Relaxed surfaces of TlTe13SiCu3In6 (R3)

Miller indices refer to the conventional cell with roughly a = 11.4 Å, c = 20.9 Å. A slab's termination, or an adsorbate's site, needn't be the most stable one. Unless it was free, the lattice is the bulk crystal's, which may come from another functional.

A (01-12) slab (6 Cu, 12 In, 2 Si, 26 Te and 2 Tl atoms), relaxed in r2SCAN+rVV10 with the first 16 atoms held:
48
Lattice="9.5768 0 0 0 11.4151 0 0 0 28.3087" pbc="T T F"
Cu 0.973 10.654 12.317
Te 4.869 2.659 12.705
Te 9.443 8.299 12.662
In 6.795 0.657 13.115
In 1.934 6.574 13.263
Te 5.799 9.536 13.685
Te 0.94 4.017 13.794
Tl 7.437 5.708 13.936
Cu 2.923 2.397 14.373
Te 2.059 0 14.496
Cu 3.83 9.779 15.329
Te 8.027 1.696 15.528
Te 3.366 7.265 15.546
Si 0.24 0 16.221
Te 4.124 3.514 16.346
Te 8.806 9.065 16.349
Te 4.666 5.39 7.321
Te 1.28 7.279 8.169
Cu 5.838 7.294 8.231
Te 6.205 1.538 8.409
Cu 6.188 3.956 8.773
Si 2.917 5.676 9.096
Te 6.954 9.239 9.121
Te 1.988 3.291 9.176
In 8.844 7.37 10.087
In 4.14 1.608 10.213
Te 2.67 10.621 10.335
Te 7.534 4.962 10.67
Te 8.736 0.628 11.12
In 4.872 9.094 11.053
In 0.089 3.251 11.271
Te 4.026 6.317 11.337
Te 9.573 4.97 17.374
In 5.895 1.667 17.47
In 1.341 7.461 17.472
Te 4.723 10.569 17.613
In 2.073 3.3 18.229
Te 6 6.417 18.287
Te 1.166 0.593 18.505
In 6.905 9.08 18.539
Cu 7.631 4.617 18.887
In 3.774 6.169 19.896
Te 6.687 2.613 19.998
Te 2.092 8.332 20.018
In 8.816 0.852 20.766
Tl 4.341 11.171 20.777
Te 2.871 3.772 20.855
Te 7.448 9.755 21.129

A (01-12) slab (6 Cu, 12 In, 2 Si, 26 Te and 2 Tl atoms), relaxed in r2SCAN+rVV10 with the first 23 atoms held:
48
Lattice="9.5768 0 0 0 11.4151 0 0 0 28.7634" pbc="T T F"
Te 6.67 2.591 11.506
Te 2.096 8.367 11.549
In 4.022 6.364 11.959
In 8.737 0.867 12.108
Te 3.026 3.828 12.53
Te 7.743 9.725 12.638
Tl 4.664 0 12.781
Cu 0.149 8.104 13.217
Te 8.862 5.708 13.34
Cu 1.056 4.072 14.173
Te 0.592 1.557 14.391
Te 5.254 7.404 14.373
Si 7.043 5.708 15.066
Te 6.033 3.357 15.194
Te 1.351 9.222 15.19
In 3.057 7.279 16.217
In 8.103 1.627 16.262
Te 6.659 10.635 16.36
Te 1.881 4.807 16.555
Te 3.207 0.636 17.147
In 8.886 9.132 17.088
In 4.09 3.269 17.306
Te 8.055 6.361 17.326
Te 8.167 1.525 7.227
Si 0.501 0.017 7.915
Te 4.058 3.345 7.903
Te 8.801 9.091 8.077
In 5.966 1.606 8.942
Te 9.439 4.617 9.06
Te 4.642 10.63 9.542
In 0.568 7.182 9.621
In 2.187 3.239 9.899
Te 5.968 6.339 9.983
In 6.794 9.022 10.104
Te 1.32 0.554 10.375
Cu 7.825 4.911 11.089
Cu 5.099 10.684 18.405
Te 3.966 8.283 18.694
In 1.008 0.64 18.778
Te 8.826 2.768 18.801
In 5.989 6.493 19.377
Te 0.238 9.564 19.742
Cu 6.627 2.118 19.818
Tl 1.305 6.01 19.753
Te 4.873 3.948 19.875
Te 6.036 11.3 20.648
Cu 7.502 9.349 20.731
Te 7.782 6.959 21.384

A (11-20) slab (6 Cu, 12 In, 2 Si, 26 Te and 2 Tl atoms), relaxed in r2SCAN+rVV10 with the first 17 atoms held:
48
Lattice="9.5768 0 0 -4.0294 14.3452 0 0 0 26.0598" pbc="T T F"
In 0.972 2.834 11.21
Te 6.211 8.181 11.195
Te 8.353 0.99 11.335
In -1.3 10.053 11.265
Cu -0.149 14.18 12.035
Te 0.134 5.297 12.229
Te -2.096 12.512 12.297
In 2.713 11.096 12.908
Te 0.77 8.984 12.995
In 4.72 3.705 13.062
Te 2.679 1.808 13.152
Te 3.778 6.32 13.467
Cu 5.747 7.964 13.71
Te 1.834 13.601 13.655
Te 4.922 10.345 14.445
Te 6.947 2.978 14.565
Cu -0.973 4.952 14.585
Te 7.286 1.738 7.239
Te -2.998 13.21 7.686
In -0.417 3.655 7.813
In 6.623 10.072 7.814
Te -0.915 6.334 7.889
Cu 2.536 0.65 8.537
Te 2.154 3.126 8.653
Te 0.018 10.039 8.837
Cu 1.508 11.948 9.495
Si 6.561 1.649 9.618
Te 0.668 14.276 9.626
Tl 1.763 7.262 9.807
In 5.628 12.991 10.237
Te 5.55 3.919 10.289
Te 3.668 10.963 10.25
In 7.642 5.903 10.486
Tl 4.992 13.707 15.17
Te -1.996 7.169 15.258
Si -0.205 9.011 15.396
In 2.644 5.816 15.988
Te 0.733 3.888 16.124
Te -1.204 11.125 16.229
In 0.892 13.03 16.253
In 5.084 2.934 16.629
In 3.831 10.113 17.008
Te 1.571 8.267 17.081
Te 3.473 0.86 17.233
Cu 6.129 7.272 17.305
Te 3.154 12.685 17.803
Te 4.668 5.329 17.941
Te 5.917 9.31 18.607

A (10-11) slab (6 Cu, 12 In, 2 Si, 26 Te and 2 Tl atoms), relaxed in r2SCAN+rVV10 with the first 25 atoms held:
48
Lattice="9.5768 0 0 -2.7737 9.1664 0 0 0 31.8801" pbc="T T F"
Si 0.24 6.93 11.471
Te -0.134 2.204 11.693
Cu 3.83 5.213 12.195
Te 1.252 9.105 12.366
Te 4.655 7.534 13.103
In 1.934 1.601 13.417
Te -0.77 5.567 13.389
Te 3.366 3.817 14.298
Tl 7.437 1.588 14.514
In 6.864 7.164 14.773
In 1.3 5.325 15.409
Te 0.94 0.424 15.748
Te 2.096 7.893 16.132
Te 5.98 5.401 16.735
Te -0.144 3.903 17.353
Cu 0.149 9.034 17.376
Te 4.124 2.108 17.731
In 4.022 6.966 17.955
Te 8.027 0.336 18.644
Cu 7.776 5.459 18.567
In 2.083 3.536 18.982
Te -0.715 7.638 19.328
In 5.831 1.701 19.89
Te 3.026 5.834 20.294
Si -2.534 8.988 20.403
Te 4.472 4.81 7.568
Te -0.717 3.439 7.68
Te 3.043 2.453 8.312
Te 4.139 9.052 8.771
Cu 3.542 6.649 8.948
In 6.917 4.59 9.105
Cu 0.959 3.292 9.552
Te -1.527 7.344 9.684
In 4.982 1.485 10.095
Te 1.981 5.471 10.496
In 5.913 8.775 10.92
Te 5.88 3.713 11.573
Te 6.766 4.255 20.639
Cu 0.993 7.2 21.211
Te 1.194 2.025 21.34
Te 4.627 0.388 22.075
Te 6.147 7.633 22.388
In -0.824 3.785 22.529
Tl 4.385 3.935 22.895
In 7.154 0.469 23.161
Te 0.686 5.891 23.417
In -0.77 8.486 24.007
Te 7.658 2.541 24.801

A (02-21) slab (9 Cu, 18 In, 3 Si, 39 Te and 3 Tl atoms), relaxed in r2SCAN+rVV10 with the first 28 atoms held:
72
Lattice="11.4151 0 0 -5.7076 14.2822 0 0 0 28.6195" pbc="T T F"
In 6.574 9.571 11.8
Te 4.017 10.697 11.76
Te 1.696 13.721 12.01
Te 4.807 3.451 12.203
In 7.279 2.264 12.501
Te 2.659 6.752 12.792
Te 0 10.082 12.929
Te -2.35 13.46 13.111
Cu 2.397 9.273 13.257
Te 0.636 2.602 13.381
Si 0 12.522 13.508
In 3.269 1.918 13.961
In 0.657 5.293 14.113
Te -1.879 6.441 14.106
Te 4.927 13.504 14.434
Cu -1.636 8.969 14.539
Te 7.265 9.48 14.494
Te 8.299 2.776 15.052
Tl 5.708 5.15 15.146
In -4.081 12.206 15.075
Cu 10.654 1.645 15.309
Te 3.514 9.225 15.566
Te 0.654 12.782 15.97
In 3.424 11.944 16.181
In 6.574 1.29 16.61
Te 4.017 2.416 16.57
Te 1.696 5.439 16.819
Te -0.901 9.452 17.012
Te 7.353 7.526 7.184
Te 4.915 11.737 7.409
Te 8.262 0.607 8.02
Te 5.533 4.12 8.093
In 6.927 10.068 8.142
Te 3.397 7.46 8.348
Te 0.591 10.934 8.575
Si 5.737 6.519 8.789
Cu 7.481 2.794 8.898
In 3.228 10.252 9.126
In 0.428 13.694 9.273
Te 3.56 0.379 9.386
Te 1.62 3.396 9.361
Te -0.675 7.364 9.571
Cu 4.077 2.855 9.757
Tl 5.126 13.92 9.945
In 1.724 6.008 10.236
Te -2.97 10.96 10.256
Cu -0.687 9.766 10.459
Te 9.184 3.285 10.704
Te 6.364 6.771 11.273
In -2.269 6.008 11.366
In 1.577 8.296 17.313
Te -3.009 12.857 17.6
Te 0.081 1.815 17.696
Te 8.982 5.091 17.995
Si -0.083 4.266 18.232
Cu 2.516 1.081 18.298
Te 6.406 8.575 18.323
In 6.347 11.297 18.54
Cu 9.564 0.625 18.693
In -2.328 7.839 18.767
Te 3.867 12.404 18.963
Te 7.243 1.314 19.308
Te 5.289 5.05 19.262
Cu 4.51 7.375 19.497
Tl -0.25 12.934 19.782
In 3.431 3.187 19.902
Te 2.542 8.789 19.99
Te 0.773 4.293 20.663
Te 3.099 0.686 20.818
In 7.868 4.051 20.797
In 0.589 7.092 20.838
Te -1.87 7.958 21.52

A (0001) slab (12 Cu, 24 In, 4 Si, 52 Te and 4 Tl atoms), relaxed in r2SCAN+rVV10 with the first 48 atoms held:
96
Lattice="11.4151 0 0 0 19.7715 0 0 0 25.7826" pbc="T T F"
In 9.132 0.56 10.519
In 1.627 1.697 10.519
Si 5.708 3.295 10.465
In 6.364 7.628 10.519
In 3.424 10.446 10.519
In 7.334 11.583 10.519
Si 0 13.181 10.465
In 0.657 17.514 10.519
Tl 0 6.591 10.618
Tl 5.708 16.476 10.618
Te 6.361 0.959 11.286
Te 3.357 3.897 11.286
Te 7.404 5.03 11.286
Te 0.654 10.845 11.286
Te 9.065 13.783 11.286
Te 1.696 14.915 11.286
Te 10.635 2.62 11.634
Te 3.828 7.9 11.634
Te 8.367 9.251 11.634
Te 4.927 12.506 11.634
Te 9.536 17.786 11.634
Te 2.659 19.137 11.634
In 6.574 0.98 14.148
In 3.269 3.702 14.148
In 7.279 5.203 14.148
In 0.867 10.866 14.148
In 8.977 13.588 14.148
In 1.572 15.089 14.148
Cu 10.654 2.328 14.194
Cu 4.072 8.063 14.194
Cu 8.104 9.381 14.194
Cu 4.947 12.214 14.194
Cu 9.779 17.948 14.194
Cu 2.397 19.266 14.194
Te 0.636 4.425 14.68
Te 9.222 7.122 14.68
Te 1.557 8.224 14.68
Te 6.344 14.311 14.68
Te 3.514 17.008 14.68
Te 7.265 18.11 14.68
Te 0 0 14.906
Te 5.708 9.886 14.906
Te 4.017 1.279 15.234
Te 8.299 2.839 15.234
Te 4.807 5.767 15.234
Te 9.725 11.165 15.234
Te 2.591 12.725 15.234
Te 10.514 15.653 15.234
In 8.985 6.961 6.042
In 3.277 16.846 6.047
Te 2.745 6.059 6.656
Te 8.449 15.945 6.651
In 0.914 4.188 7.534
In 1.723 8.512 7.511
In 6.624 14.074 7.536
In 7.427 18.397 7.51
Cu 5.032 5.668 7.65
Cu 10.737 15.558 7.644
Te 9.374 0.556 7.688
Te 1.735 1.562 7.687
Te 3.667 10.445 7.687
Te 7.45 11.449 7.689
Te 6.541 7.636 7.756
Te 0.832 17.525 7.754
Cu 4.229 1.31 7.932
Cu 9.944 11.195 7.931
Cu 8.314 2.796 7.979
Te 5.809 3.272 7.962
Cu 2.606 12.685 7.983
Te 0.102 13.163 7.961
Te 10.521 8.764 8.123
Te 4.812 18.651 8.129
Te 9.772 4.835 8.183
Te 4.068 14.722 8.189
Si 11.413 0.028 17.474
In 0.646 4.219 17.528
In 9.039 7.283 17.537
In 1.77 8.333 17.536
Si 5.711 9.871 17.478
In 6.291 14.05 17.535
In 3.37 17.148 17.537
In 7.44 18.182 17.525
Tl 6.965 2.95 18.17
Tl 11.135 14.45 18.169
Te 10.719 9.33 18.348
Te 3.44 10.442 18.34
Te 7.324 11.577 18.341
Te 1.602 1.716 18.356
Te 2.695 5.882 18.408
Te 6.384 7.63 18.355
Te 3.704 14.542 18.421
Te 5.017 19.186 18.425
Te 9.153 0.414 18.516
Te 0.766 17.626 18.504
Te 9.609 4.811 18.7
Te 8.166 15.768 18.689

A (10-14) slab (9 Cu, 18 In, 3 Si, 39 Te and 3 Tl atoms), relaxed in r2SCAN+rVV10 with the first 24 atoms held:
72
Lattice="11.4151 0 0 0 14.9004 0 0 0 27.8194" pbc="T T F"
Te 9.858 12.352 11.81
Te 9.719 4.85 11.927
Cu 3.311 11.102 11.919
Tl 5.708 3.158 12.065
In 10.758 2.193 12.461
In 10.549 9.767 12.571
Te 5.708 10.987 12.784
Cu 6.468 8.596 13.241
Te 1.879 2.473 13.574
Te 1.69 10.009 13.671
In 2.438 7.359 13.841
In 2.283 14.601 13.775
Te 8.756 1.278 14.204
In 9.788 13.595 14.305
Te 8.824 8.629 14.399
In 9.844 6.031 14.541
Te 5.071 6.968 14.648
Te 5.054 14.606 14.639
Si 5.708 12.156 15.002
Te 0.78 13.299 15.722
Te 0.901 6.039 15.764
Cu 1.636 3.523 15.915
Te 7.901 4.582 15.906
Te 8.058 12.007 16.009
Te 4.35 6.545 7.19
Te 4.133 13.44 7.221
Te 7.598 3.26 7.45
Cu 9.003 5.237 8.078
In 5.076 4.155 8.189
Te 0.1 5.12 8.174
In 5.097 11.253 8.59
In 7.909 7.473 8.763
Te 7.681 10.538 8.855
Cu 0.845 2.921 9.121
Tl 0.314 12.397 9.072
In 8.251 1.368 9.367
Te 3.339 2.571 9.638
Te 2.927 9.924 9.636
In 4.249 14.789 9.605
In 4.066 7.403 9.834
Te 10.943 0.935 9.868
Te 10.66 8.475 10.05
Si 11.414 6.122 10.451
Te 6.715 14.618 10.931
Cu 7.392 11.942 11.067
Te 6.388 6.853 11.207
Te 2.416 13.433 11.266
Te 2.307 5.794 11.451
Te 4.163 3.624 16.418
Cu 8.892 2.328 16.549
Te 4.01 11.002 16.459
Tl 0.296 9.147 17.003
In 5.08 8.36 17.071
In 4.944 1.082 17.296
Te 11.318 2.222 17.316
Cu 0.777 14.781 17.834
Te 7.755 8.477 17.94
Te 7.542 1.154 18.376
In 8.033 5.687 18.476
In 8.075 13.306 18.613
Te 3.093 7.657 18.834
In 4.064 4.998 18.914
Te 3.032 0.096 19.042
In 3.653 12.323 19.012
Si 0.424 3.852 19.077
Te 10.651 5.92 19.528
Cu 6.828 10.028 19.528
Te 10.849 13.433 19.561
Te 1.114 11.148 19.722
Te 6.383 4.628 20.355
Te 6.142 12.151 20.432
Te 2.282 3.547 20.595

A (3-1-21) slab (9 Cu, 18 In, 3 Si, 39 Te and 3 Tl atoms), relaxed in r2SCAN+rVV10 with the first 35 atoms held:
72
Lattice="9.5768 0 0 1.2557 22.2619 0 0 0 28.1586" pbc="T T F"
Cu 9.726 12.857 11.559
In 8.886 16.862 11.558
Te 9.829 19.493 11.838
Te 7.428 1.372 11.925
Tl 7.437 4.888 11.925
Cu 7.859 21.144 12.025
Te 5.98 9.272 12.43
Te 5.254 13.795 12.532
Te 3.896 18.186 12.772
In 4.022 11.195 12.919
Te 3.259 21.947 12.977
In 3.057 15.545 13.126
Te 0.94 4.317 13.522
In 9.637 1.704 13.603
Te 9.433 8.148 13.597
Te 8.862 12.362 13.908
Cu 7.776 10.061 14.084
Si 7.043 14.03 14.35
Te 8.055 16.382 14.298
Te 7.395 20.709 14.511
Te 4.869 2.916 14.556
In 5.963 18.326 14.593
Te 4.124 6.655 14.663
In 4.074 0.274 14.923
Cu 2.923 4.461 15.237
In 2.083 8.466 15.236
Te 3.026 11.097 15.516
Te 1.881 15.238 15.602
Tl 1.89 18.754 15.603
Cu 1.056 12.748 15.702
Te 8.754 0.876 16.107
Te 8.027 5.398 16.21
Te 6.67 9.79 16.45
In 6.795 2.799 16.597
Te 6.033 13.551 16.654
Te 7.146 0.944 7.237
Te 9.053 20.245 7.164
In 8.623 17.449 7.928
Te 3.1 17.791 8.555
Cu 7.33 21.441 8.563
Te 1.368 0.084 8.87
Te 9.27 4.415 9.198
In 1.428 19.785 9.294
In 8.666 1.726 9.449
Te 6.689 16.578 9.882
Cu 4.808 18.332 10.322
Te 4.056 2.595 10.442
Te 3.282 6.756 10.38
Te 5.94 20.689 10.42
Si 3.056 0.352 10.742
In 1.92 4.378 10.881
Te 2.025 11.226 10.854
Te 1.297 15.024 10.937
In 1.687 8.57 11.554
In 4.388 15.691 16.632
In 5.838 7.16 16.799
Cu 1.314 1.671 17.127
Te 4.836 18.284 17.207
Te 4.084 21.963 17.321
Te 2.116 3.968 17.606
Te 1.164 8.011 17.93
Si 9.812 5.622 18.043
Te 0.72 12.341 18.241
In 8.705 10.13 18.335
In 7.01 21.708 18.304
Tl 3.689 10.672 18.701
Cu 4.305 4.409 18.806
Te 5.815 2.47 19.139
Te 4.65 6.84 19.336
In 7.228 7.245 20.294
Te 9.029 5.153 20.353
Te 7.809 9.784 20.965

A (2-1-13) slab (9 Cu, 18 In, 3 Si, 39 Te and 3 Tl atoms), relaxed in r2SCAN+rVV10 with the first 24 atoms held:
72
Lattice="9.5768 0 0 2.7737 18.5643 0 0 0 27.1494" pbc="T T F"
Te 10.292 10.791 11.61
Cu 8.521 12.621 11.747
Te 2.918 17.941 11.889
In 7.494 1.045 11.979
Cu 9.428 8.532 12.423
Te 3.544 13.675 12.412
Te 1.834 6.814 12.515
In 11.051 15.684 12.729
In 0.84 4.251 13.014
Te 2.907 2.428 13.125
Te 4.323 9.625 13.218
Si 2.534 11.457 13.202
Te 6.37 16.939 13.162
Tl 4.913 5.31 13.299
Cu 1.801 0.122 13.717
Te 7.696 12.863 14.227
In 5.487 14.571 14.326
Te 6.551 1.682 14.547
Te 8.226 8.264 14.674
In 6.52 10.452 14.87
In 8.329 17.687 15.001
Te 8.985 4.496 15.386
Te 10.255 15.681 15.396
Te 11.099 11.728 15.539
Te 7.799 2.646 7.091
Te 9.658 10.015 7.342
Te 11.026 17.068 7.291
Te 10.297 5.643 7.973
Cu 7.166 0.486 8.337
In 8.545 12.497 8.297
Cu 6.246 3.959 8.388
Te 2.944 13.033 8.511
In 10.368 14.714 8.534
Te 1.683 1.621 8.572
In 8.722 7.918 8.74
Te 3.6 9.018 8.719
Si 9.469 3.314 8.817
Tl 4.035 16.27 8.95
Cu 1.775 10.848 9.204
In 2.641 6.679 9.841
Te 4.77 4.86 10.068
Te 5.503 0.226 10.199
Te 6.467 12.269 10.232
In 3.644 2.304 10.421
In 5.55 9.723 10.561
Te 9.006 15.051 11.038
Te 8.358 3.681 11.106
Te 7.397 7.622 11.074
Te 0.809 0.289 16.004
Te 2.892 7.321 16.112
Cu 8.503 2.07 16.262
In 10.316 9.1 16.335
Te 3.566 3.067 16.839
Te 4.644 15.048 16.904
Cu 2.561 16.675 16.926
In 1.525 5.089 17.146
Tl 8.126 13.69 17.42
Cu 4.664 8.331 17.546
In 3.474 12.583 17.467
Te 5.547 10.672 17.614
Te 7.379 17.688 17.706
Si 2.555 0.845 17.779
In 10.244 18.216 18.087
In 5.949 3.811 18.261
Te 8.177 2.252 18.893
Te 5.886 6.563 18.891
Te 9.425 9.782 18.879
In 8.573 7.193 19.078
Te 11.074 13.481 19.326
Te 11.793 16.194 19.495
Te 10.281 5.182 19.776
Te 1.535 0.808 19.96
